Relaxed structures from a DFT study of these cases:
- interstitial Si in Pt2Si (I4/mmm)
- interstitial Pt in Pt2Si (I4/mmm)
- Pt on Si's site in Pt2Si (I4/mmm)
- Si vacancy in Pt2Si (I4/mmm)
- Pt vacancy in Pt2Si (I4/mmm)
- Si on Pt's site in Pt2Si (I4/mmm)

They can include metastable forms and reference structures, such as a clean host or a free molecule. Learned potentials proposed many of the starting structures, and made any amorphous part.

A periodic cell (Pt65Si31), relaxed in r2SCAN:
96
Lattice="0 0 -11.9184 -7.8876 7.8876 5.9592 7.8876 7.8876 -5.9592" pbc="T T T"
Si 5.916 6.05 -14.9
Pt 3.947 5.917 -13.396
Pt 1.974 7.891 -13.396
Pt 1.974 11.829 -13.396
Pt 5.916 7.861 -13.213
Pt 3.917 9.86 -13.212
Si 3.919 7.862 -11.864
Pt 0.027 1.972 -10.626
Pt 1.971 3.941 -10.444
Pt -0.003 5.914 -10.444
Pt 3.935 5.899 -10.413
Pt -1.972 7.866 -10.41
Pt 1.955 7.879 -10.413
Pt 5.916 7.872 -10.365
Pt -0.016 9.86 -10.435
Pt 3.928 9.86 -10.365
Pt 1.955 11.84 -10.413
Pt -1.971 11.854 -10.41
Pt -0.003 13.806 -10.444
Pt -1.973 1.973 -8.94
Si 1.838 1.972 -8.941
Si -1.972 5.782 -8.94
Si 1.943 5.886 -8.941
Si -1.972 9.86 -8.941
Si 1.927 9.86 -8.941
Pt 3.935 5.899 -7.469
Pt -1.971 7.866 -7.471
Pt 1.955 7.879 -7.469
Pt 5.916 7.871 -7.515
Pt 3.927 9.86 -7.516
Pt 1.955 11.841 -7.469
Pt -1.972 11.853 -7.471
Pt 1.971 3.941 -7.437
Pt -3.941 5.914 -7.437
Pt -0.002 5.914 -7.437
Pt -3.927 9.86 -7.446
Pt -0.016 9.86 -7.446
Pt -0.003 13.805 -7.437
Pt 0.027 1.972 -7.254
Pt -1.972 3.971 -7.253
Si -3.935 7.896 -5.961
Si -0.008 7.896 -5.961
Si 3.918 7.862 -6.016
Si -3.935 11.823 -5.961
Si -0.008 11.823 -5.961
Si -3.969 3.97 -5.905
Si 0.026 3.969 -5.905
Pt 5.916 7.862 -4.667
Pt 3.917 9.86 -4.668
Pt 1.989 3.953 -4.454
Pt -3.952 5.933 -4.453
Pt 0.009 5.933 -4.453
Pt 3.947 5.918 -4.484
Pt -5.917 7.891 -4.484
Pt -1.972 7.904 -4.476
Pt 1.974 7.891 -4.484
Pt -3.965 9.86 -4.451
Pt 0.022 9.86 -4.451
Pt -1.971 11.815 -4.476
Pt 1.974 11.829 -4.484
Pt 0.009 13.787 -4.453
Pt 0.017 1.972 -4.406
Pt -1.971 3.96 -4.405
Si -1.971 1.972 -2.98
Si -5.945 5.945 -2.982
Si 2.002 5.945 -2.981
Si -1.972 5.961 -2.981
Si -1.971 9.86 -2.981
Si 2.107 9.86 -2.981
Si -1.972 13.759 -2.981
Pt 0.017 1.972 -1.556
Pt -1.971 3.961 -1.556
Pt 1.989 3.953 -1.51
Pt -3.952 5.933 -1.51
Pt 0.009 5.933 -1.51
Pt -5.917 7.891 -1.478
Pt -1.972 7.904 -1.487
Pt -3.965 9.86 -1.512
Pt 0.023 9.86 -1.512
Pt -1.972 11.815 -1.487
Pt 0.009 13.787 -1.509
Si -3.969 3.97 -0.057
Si 0.026 3.97 -0.057
Si -3.935 7.896 -0.002
Si -0.008 7.896 -0.002
Si -3.935 11.823 -0.002
Si -0.008 11.823 -0.002
Si -7.862 7.862 0.054
Pt -1.972 3.97 1.292
Pt -3.94 5.914 1.475
Pt -5.898 7.879 1.506
Pt -3.927 9.86 1.483
Si -5.886 5.886 2.978
Si -5.87 9.859 2.978
Pt -5.899 7.879 4.45
Si -7.862 7.863 5.903

A periodic cell (Pt63Si33), relaxed in r2SCAN:
96
Lattice="0 0 -11.9184 -7.8876 7.8876 5.9592 7.8876 7.8876 -5.9592" pbc="T T T"
Si 5.915 5.92 -14.898
Si 5.915 9.82 -14.942
Pt 1.975 3.943 -13.401
Pt 3.949 5.92 -13.402
Pt 1.983 7.898 -13.409
Pt 5.915 7.895 -13.405
Pt 3.995 9.909 -13.409
Pt 1.981 11.831 -13.412
Si 3.946 7.905 -11.921
Si 0.006 11.831 -11.92
Si 3.909 11.831 -11.877
Pt 0.003 1.966 -10.449
Pt -1.972 3.943 -10.397
Pt 1.97 3.943 -10.435
Pt 0.003 5.92 -10.449
Pt 3.94 5.918 -10.429
Pt 1.971 7.888 -10.43
Pt 5.915 7.888 -10.423
Pt -0.002 9.86 -10.43
Pt 3.939 9.856 -10.411
Pt 1.959 11.831 -10.403
Pt -0.002 13.801 -10.43
Si -1.972 5.953 -8.983
Si 1.953 1.974 -8.938
Si 1.953 5.912 -8.938
Si -1.972 9.853 -8.939
Si 1.963 9.851 -8.929
Si 1.963 13.811 -8.929
Pt -0.052 2.022 -7.45
Si -1.972 3.943 -7.455
Pt 1.962 3.943 -7.453
Pt -3.893 5.864 -7.45
Pt 3.938 5.909 -7.458
Pt -5.905 7.876 -7.45
Pt 1.96 7.875 -7.45
Pt 5.915 7.883 -7.459
Pt -1.972 11.831 -7.45
Pt -0.052 5.864 -7.45
Pt -1.972 7.879 -7.446
Pt -3.939 9.854 -7.442
Pt -0.006 9.854 -7.442
Pt 3.943 9.859 -7.45
Pt 1.968 11.831 -7.442
Pt -0.006 13.808 -7.442
Si -0.003 0.018 -5.962
Si 3.938 3.943 -5.961
Si -3.942 7.869 -5.962
Si -0.003 7.869 -5.962
Si 3.935 7.878 -5.971
Si -3.942 11.831 -5.956
Si -0.003 11.831 -5.956
Si 0.034 3.943 -5.918
Pt 0.004 1.968 -4.451
Pt -1.972 3.943 -4.499
Pt -3.949 5.918 -4.452
Pt 0.004 5.918 -4.452
Pt 3.945 5.913 -4.471
Pt -5.917 7.886 -4.47
Pt -1.972 7.886 -4.464
Pt 1.972 7.886 -4.47
Pt 5.915 7.873 -4.498
Pt -3.948 9.855 -4.47
Pt 0.003 9.856 -4.47
Pt 3.94 9.853 -4.489
Pt -1.972 11.831 -4.47
Pt 1.973 11.831 -4.476
Pt 0.003 13.806 -4.47
Pt 1.984 3.943 -4.444
Si -1.972 1.976 -2.979
Si -1.972 5.91 -2.979
Si 1.98 5.923 -2.97
Si -1.972 9.862 -2.985
Si 1.99 9.861 -2.979
Si -1.972 13.8 -2.985
Pt 0 1.971 -1.491
Pt -1.972 3.943 -1.489
Pt -3.944 5.915 -1.491
Pt 0 5.915 -1.491
Pt -5.928 7.898 -1.491
Pt -1.972 7.891 -1.5
Pt -3.95 9.864 -1.498
Pt 0.005 9.864 -1.498
Pt -1.972 11.831 -1.49
Pt 0.005 13.797 -1.499
Si -3.939 3.943 -0.001
Si -0.005 3.943 -0.001
Si -3.953 7.896 -0.012
Si 0.008 7.896 -0.012
Pt -3.947 5.92 1.47
Pt -5.915 7.888 1.489
Pt -1.972 7.901 1.461
Pt -3.943 9.86 1.489
Pt -1.972 11.831 1.489
Si -5.897 5.912 2.98
Si -5.907 9.851 2.989
Si -7.879 7.878 5.947
